Relaxed structures: Pnnm OsSb2(110) on P63/mmc MoSe2(0001)

2 cells of OsSb2(110) on 6 of MoSe2(0001), with [001] along [11-20]; the film is strained by +2.6% and −4.0% in the plane and +0.9% along its normal. The learned potential PET-MAD placed the film on the substrate, for up to three pairs of terminations. DFT then relaxed up to 6 Å on each side of the interface, with the rest of the substrate held and the rest of the film rigid, and the same atoms of each slab alone.

The interface (24 Mo, 20 Os, 40 Sb and 48 Se atoms), relaxed in r2SCAN+rVV10:
132
Lattice="3.31 0 0 0 17.1991 0 0 0 60.48" pbc="T T F"
Se 1.66 0.955 6.671
Se 0.005 3.822 6.671
Se 1.66 6.688 6.671
Se 0.005 9.555 6.671
Se 1.66 12.421 6.671
Se 0.005 15.288 6.671
Mo 0.003 1.91 8.326
Mo 1.658 4.777 8.326
Mo 0.003 7.643 8.326
Mo 1.658 10.51 8.326
Mo 0.003 13.376 8.326
Mo 1.658 16.243 8.326
Se 1.657 0.954 9.975
Se 0.002 3.82 9.975
Se 1.657 6.687 9.975
Se 0.002 9.553 9.975
Se 1.657 12.42 9.975
Se 0.002 15.286 9.975
Se 0 1.911 13.259
Se 1.655 4.777 13.259
Se 0 7.644 13.259
Se 1.655 10.511 13.259
Se 0 13.377 13.259
Se 1.655 16.244 13.259
Mo 1.655 0.956 14.919
Mo 0 3.822 14.919
Mo 1.655 6.689 14.919
Mo 0 9.555 14.919
Mo 1.655 12.422 14.919
Mo 0 15.288 14.919
Se 0 1.911 16.578
Se 1.655 4.777 16.578
Se 0 7.644 16.578
Se 1.655 10.511 16.578
Se 0 13.377 16.578
Se 1.655 16.244 16.578
Se 1.655 0.956 19.822
Se 0 3.822 19.822
Se 1.655 6.689 19.822
Se 0 9.555 19.822
Se 1.655 12.422 19.822
Se 0 15.288 19.822
Mo 0 1.911 21.482
Mo 1.655 4.777 21.482
Mo 0 7.644 21.482
Mo 1.655 10.511 21.482
Mo 0 13.377 21.482
Mo 1.655 16.244 21.482
Se 1.655 0.956 23.141
Se 0 3.822 23.141
Se 1.655 6.689 23.141
Se 0 9.555 23.141
Se 1.655 12.422 23.141
Se 0 15.288 23.141
Se 3.302 0.005 26.395
Se 1.663 2.863 26.391
Se 0.016 5.734 26.362
Se 1.677 8.61 26.365
Se 0.005 11.477 26.383
Se 1.653 14.341 26.387
Mo 1.671 4.792 28.022
Mo 0.024 7.643 28.013
Mo 1.662 10.513 28.031
Mo 3.308 13.388 28.039
Mo 1.645 16.244 28.046
Mo 0.006 1.914 28.051
Se 1.665 2.891 29.692
Se 0.018 5.745 29.683
Se 1.683 8.589 29.671
Se 0.003 11.47 29.687
Se 1.651 14.334 29.707
Se 3.295 17.196 29.704
Sb 0.987 1.613 32.678
Sb 0.978 10.228 32.678
Sb 2.628 5.716 33.422
Sb 2.644 14.316 33.423
Os 2.64 3.207 34.207
Os 0.975 7.638 34.231
Os 2.633 11.812 34.212
Os 0.988 16.237 34.231
Sb 2.644 0.797 35.192
Sb 2.629 9.398 35.19
Sb 0.985 3.742 36.249
Sb 0.978 12.342 36.252
Sb 0.98 6.53 36.663
Sb 0.983 15.129 36.664
Sb 2.635 0.87 37.923
Sb 2.635 9.47 37.923
Os 0.981 2.73 38.741
Os 2.637 7.03 38.744
Os 0.981 11.33 38.741
Os 2.637 15.63 38.744
Sb 2.635 4.592 39.561
Sb 2.635 13.192 39.561
Sb 0.982 7.541 40.791
Sb 0.982 16.141 40.791
Sb 0.981 1.714 41.186
Sb 0.981 10.313 41.186
Sb 2.635 4.66 42.414
Sb 2.635 13.26 42.414
Os 2.637 2.221 43.235
Os 0.981 6.52 43.232
Os 2.637 10.82 43.235
Os 0.981 15.12 43.232
Sb 2.635 8.382 44.052
Sb 2.635 16.982 44.052
Sb 0.982 2.732 45.282
Sb 0.982 11.331 45.282
Sb 0.981 5.503 45.677
Sb 0.981 14.103 45.677
Sb 2.635 8.45 46.905
Sb 2.635 17.049 46.905
Os 0.981 1.71 47.723
Os 2.637 6.01 47.726
Os 0.981 10.31 47.723
Os 2.637 14.61 47.726
Sb 2.635 3.572 48.543
Sb 2.635 12.172 48.543
Sb 0.983 6.538 49.803
Sb 0.983 15.138 49.803
Sb 0.982 0.734 50.249
Sb 0.982 9.334 50.249
Sb 2.638 3.685 51.293
Sb 2.638 12.285 51.293
Os 0.983 5.46 52.233
Os 0.983 14.06 52.233
Os 2.634 1.266 52.287
Os 2.634 9.865 52.287
Sb 2.638 7.37 52.993
Sb 2.638 15.97 52.993
Sb 0.98 2.855 53.845
Sb 0.98 11.455 53.845

The strained slab of Pnnm OsSb2(110) alone (20 Os and 40 Sb atoms), relaxed in r2SCAN+rVV10:
60
Lattice="3.31 0 0 0 17.1991 0 0 0 34.56" pbc="T T F"
Sb 0.976 1.66 6.692
Sb 0.976 10.26 6.692
Sb 2.631 5.75 7.508
Sb 2.631 14.349 7.508
Os 2.631 3.242 8.257
Os 0.976 7.677 8.274
Os 2.631 11.842 8.257
Os 0.976 16.276 8.274
Sb 2.631 0.836 9.233
Sb 2.631 9.435 9.233
Sb 0.976 3.775 10.3
Sb 0.976 12.375 10.3
Sb 0.976 6.567 10.716
Sb 0.976 15.166 10.716
Sb 2.629 0.906 11.971
Sb 2.629 9.505 11.971
Os 0.975 2.766 12.789
Os 2.631 7.066 12.792
Os 0.975 11.365 12.789
Os 2.631 15.665 12.792
Sb 2.629 4.628 13.609
Sb 2.629 13.227 13.609
Sb 0.976 7.577 14.839
Sb 0.976 16.176 14.839
Sb 0.975 1.749 15.234
Sb 0.975 10.349 15.234
Sb 2.629 4.695 16.462
Sb 2.629 13.295 16.462
Os 2.631 2.256 17.283
Os 0.975 6.555 17.28
Os 2.631 10.855 17.283
Os 0.975 15.155 17.28
Sb 2.629 8.417 18.1
Sb 2.629 17.017 18.1
Sb 0.976 2.767 19.33
Sb 0.976 11.366 19.33
Sb 0.975 5.539 19.724
Sb 0.975 14.138 19.724
Sb 2.629 8.485 20.953
Sb 2.629 17.085 20.953
Os 0.975 1.746 21.771
Os 2.631 6.046 21.774
Os 0.975 10.345 21.771
Os 2.631 14.645 21.774
Sb 2.629 3.608 22.591
Sb 2.629 12.207 22.591
Sb 0.977 6.574 23.85
Sb 0.977 15.173 23.85
Sb 0.976 0.77 24.297
Sb 0.976 9.369 24.297
Sb 2.632 3.721 25.341
Sb 2.632 12.32 25.341
Os 2.628 1.301 26.335
Os 0.977 5.496 26.281
Os 2.628 9.901 26.335
Os 0.977 14.095 26.281
Sb 2.632 7.406 27.041
Sb 2.632 16.005 27.041
Sb 0.974 2.891 27.893
Sb 0.974 11.49 27.893
